Relaxed surfaces of YBiTeO6 (P212121)

Miller indices refer to the conventional cell with roughly a = 5.4 Å, b = 9.3 Å, c = 10.0 Å. A slab's termination, or an adsorbate's site, needn't be the most stable one. Unless it was free, the lattice is the bulk crystal's, which may come from another functional.

A (010) slab (4 Bi, 24 O, 4 Te and 4 Y atoms), relaxed in r2SCAN:
36
Lattice="5.3806 0 0 0 10.1138 0 0 0 23.7001" pbc="T T F"
Bi 2.886 8.523 7.82
O 4.631 5.482 7.936
O 2.066 2.386 8.095
O 1.67 6.673 8.381
O 3.984 0.291 8.555
Y 2.825 4.433 8.665
O 1.579 9.703 8.997
O 4.334 7.875 9.202
Te 0.071 6.262 9.437
Te 2.61 1.262 9.485
O 3.713 2.806 9.936
O 1.114 4.728 10.018
O 4.066 5.377 10.511
Y 5.287 9.541 10.518
O 1.053 1.569 10.61
O 0.685 7.356 10.87
O 3.34 0.384 11.063
Bi 5.206 3.429 11.393
Bi 2.516 6.684 12.307
O 0.65 9.729 12.637
O 3.376 2.758 12.83
O 3.743 8.545 13.091
Y 2.597 0.572 13.183
O 1.376 4.737 13.189
O 3.804 5.386 13.682
O 1.023 7.308 13.764
Te 5.3 8.852 14.215
Te 2.762 3.852 14.263
O 1.644 2.239 14.498
O 4.269 0.41 14.704
Y 0.135 5.68 15.035
O 1.293 9.823 15.145
O 4.36 3.441 15.319
O 4.756 7.727 15.605
O 1.941 4.632 15.764
Bi 0.195 1.59 15.88

A (010) slab with OH added as an adsorbate (4 Bi, 1 H, 25 O, 4 Te and 4 Y atoms, net moment 1 μB), relaxed in r2SCAN with the first 20 atoms held:
38
Lattice="5.3806 0 0 0 10.1138 0 0 0 23.7001" pbc="T T F"
Bi 2.886 8.523 6.57
O 4.631 5.482 6.686
O 2.066 2.386 6.845
O 1.67 6.673 7.131
O 3.984 0.291 7.305
Y 2.825 4.433 7.415
O 1.579 9.703 7.747
O 4.334 7.875 7.952
Te 2.61 1.262 8.235
Te 0.071 6.262 8.187
O 3.713 2.806 8.686
O 1.114 4.728 8.768
O 4.066 5.377 9.261
Y 5.287 9.541 9.268
O 1.053 1.569 9.36
O 0.685 7.356 9.62
O 3.34 0.384 9.813
Bi 5.206 3.429 10.143
Bi 2.516 6.684 11.057
O 0.65 9.729 11.387
O 3.382 2.757 11.549
O 3.745 8.561 11.84
Y 2.601 0.582 11.921
O 1.396 4.751 11.894
O 3.808 5.402 12.434
O 0.995 7.314 12.581
Te 5.304 8.882 12.949
Te 2.764 3.857 12.972
O 1.627 2.235 13.186
O 4.283 0.449 13.425
Y 0.122 5.656 13.882
O 1.281 9.805 13.919
O 4.372 3.434 14.024
O 4.512 7.789 14.299
O 1.951 4.568 14.492
Bi 0.202 1.638 14.611
O 0.151 6.64 15.909
H 4.744 7.012 16.322

A (010) slab with OH added as an adsorbate (4 Bi, 1 H, 25 O, 4 Te and 4 Y atoms, net moment 1 μB), relaxed in r2SCAN with the first 20 atoms held:
38
Lattice="5.3806 0 0 0 10.1138 0 0 0 23.7001" pbc="T T F"
Bi 2.886 8.523 6.57
O 4.631 5.482 6.686
O 2.066 2.386 6.845
O 1.67 6.673 7.131
O 3.984 0.291 7.305
Y 2.825 4.433 7.415
O 1.579 9.703 7.747
O 4.334 7.875 7.952
Te 2.61 1.262 8.235
Te 0.071 6.262 8.187
O 3.713 2.806 8.686
O 1.114 4.728 8.768
O 4.066 5.377 9.261
Y 5.287 9.541 9.268
O 1.053 1.569 9.36
O 0.685 7.356 9.62
O 3.34 0.384 9.813
Bi 5.206 3.429 10.143
Bi 2.516 6.684 11.057
O 0.65 9.729 11.387
O 3.317 2.716 11.495
O 3.748 8.531 11.817
Y 2.593 0.559 11.95
O 1.391 4.703 11.979
O 3.897 5.338 12.338
O 1.042 7.3 12.538
Te 2.835 3.836 12.937
Te 5.302 8.837 12.959
O 4.269 0.386 13.445
O 1.748 2.284 13.406
O 4.413 3.365 13.939
Y 0.143 5.656 13.874
O 1.29 9.834 13.885
O 4.74 7.717 14.344
O 2.271 4.947 14.426
Bi 0.179 1.579 14.663
O 0.673 4.462 15.824
H 1.376 4.796 16.395

A (010) slab with OH added as an adsorbate (4 Bi, 1 H, 25 O, 4 Te and 4 Y atoms, net moment 1 μB), relaxed in r2SCAN with the first 20 atoms held:
38
Lattice="5.3806 0 0 0 10.1138 0 0 0 23.7001" pbc="T T F"
Bi 2.886 8.523 6.57
O 4.631 5.482 6.686
O 2.066 2.386 6.845
O 1.67 6.673 7.131
O 3.984 0.291 7.305
Y 2.825 4.433 7.415
O 1.579 9.703 7.747
O 4.334 7.875 7.952
Te 2.61 1.262 8.235
Te 0.071 6.262 8.187
O 3.713 2.806 8.686
O 1.114 4.728 8.768
O 4.066 5.377 9.261
Y 5.287 9.541 9.268
O 1.053 1.569 9.36
O 0.685 7.356 9.62
O 3.34 0.384 9.813
Bi 5.206 3.429 10.143
Bi 2.516 6.684 11.057
O 0.65 9.729 11.387
O 3.419 2.746 11.615
O 3.746 8.526 11.804
Y 2.597 0.57 11.938
O 1.4 4.714 11.943
O 3.846 5.389 12.402
O 1.036 7.306 12.516
Te 2.8 3.877 13.026
Te 5.289 8.834 12.956
O 1.755 2.24 13.331
O 4.221 0.321 13.469
Y 0.158 5.68 13.814
O 1.276 9.829 13.887
O 4.423 3.529 14.088
O 4.753 7.712 14.345
O 2.003 4.705 14.505
Bi 0.212 1.57 14.624
H 1.505 0.249 16.36
O 1.156 1.141 16.523

A (010) slab (4 Bi, 24 O, 4 Te and 4 Y atoms), relaxed in HSE06+D4 with the first 20 atoms held:
36
Lattice="5.3806 0 0 0 10.1138 0 0 0 23.7001" pbc="T T F"
Bi 2.886 8.523 6.57
O 4.631 5.482 6.686
O 2.066 2.386 6.845
O 1.67 6.673 7.131
O 3.984 0.291 7.305
Y 2.825 4.433 7.415
O 1.579 9.703 7.747
O 4.334 7.875 7.952
Te 2.61 1.262 8.235
Te 0.071 6.262 8.187
O 3.713 2.806 8.686
O 1.114 4.728 8.768
O 4.066 5.377 9.261
Y 5.287 9.541 9.268
O 1.053 1.569 9.36
O 0.685 7.356 9.62
O 3.34 0.384 9.813
Bi 5.206 3.429 10.143
Bi 2.516 6.684 11.057
O 0.65 9.729 11.387
O 3.371 2.756 11.558
O 3.753 8.537 11.816
Y 2.593 0.569 11.909
O 1.378 4.737 11.901
O 3.785 5.374 12.411
O 1.023 7.315 12.49
Te 5.296 8.85 12.936
Te 2.745 3.843 12.971
O 1.615 2.241 13.18
O 4.265 0.4 13.411
Y 0.129 5.679 13.727
O 1.271 9.823 13.871
O 4.323 3.427 14.025
O 4.752 7.717 14.306
O 1.907 4.609 14.457
Bi 0.181 1.595 14.562

A (010) slab with OH added as an adsorbate (4 Bi, 1 H, 25 O, 4 Te and 4 Y atoms, net moment 1 μB), relaxed in HSE06+D4 with the first 20 atoms held:
38
Lattice="5.3806 0 0 0 10.1138 0 0 0 23.7001" pbc="T T F"
Bi 2.886 8.523 6.57
O 4.631 5.482 6.686
O 2.066 2.386 6.845
O 1.67 6.673 7.131
O 3.984 0.291 7.305
Y 2.825 4.433 7.415
O 1.579 9.703 7.747
O 4.334 7.875 7.952
Te 2.61 1.262 8.235
Te 0.071 6.262 8.187
O 3.713 2.806 8.686
O 1.114 4.728 8.768
O 4.066 5.377 9.261
Y 5.287 9.541 9.268
O 1.053 1.569 9.36
O 0.685 7.356 9.62
O 3.34 0.384 9.813
Bi 5.206 3.429 10.143
Bi 2.516 6.684 11.057
O 0.65 9.729 11.387
O 3.379 2.749 11.529
O 3.757 8.55 11.802
Y 2.598 0.573 11.898
O 1.395 4.743 11.866
O 3.788 5.383 12.409
O 0.992 7.314 12.551
Te 2.75 3.841 12.933
Te 5.295 8.872 12.919
O 1.604 2.229 13.125
O 4.275 0.426 13.387
Y 0.118 5.645 13.812
O 1.255 9.796 13.894
O 4.341 3.417 13.98
O 4.513 7.768 14.247
O 1.921 4.539 14.439
Bi 0.188 1.63 14.543
O 0.156 6.68 15.823
H 4.743 7.033 16.239
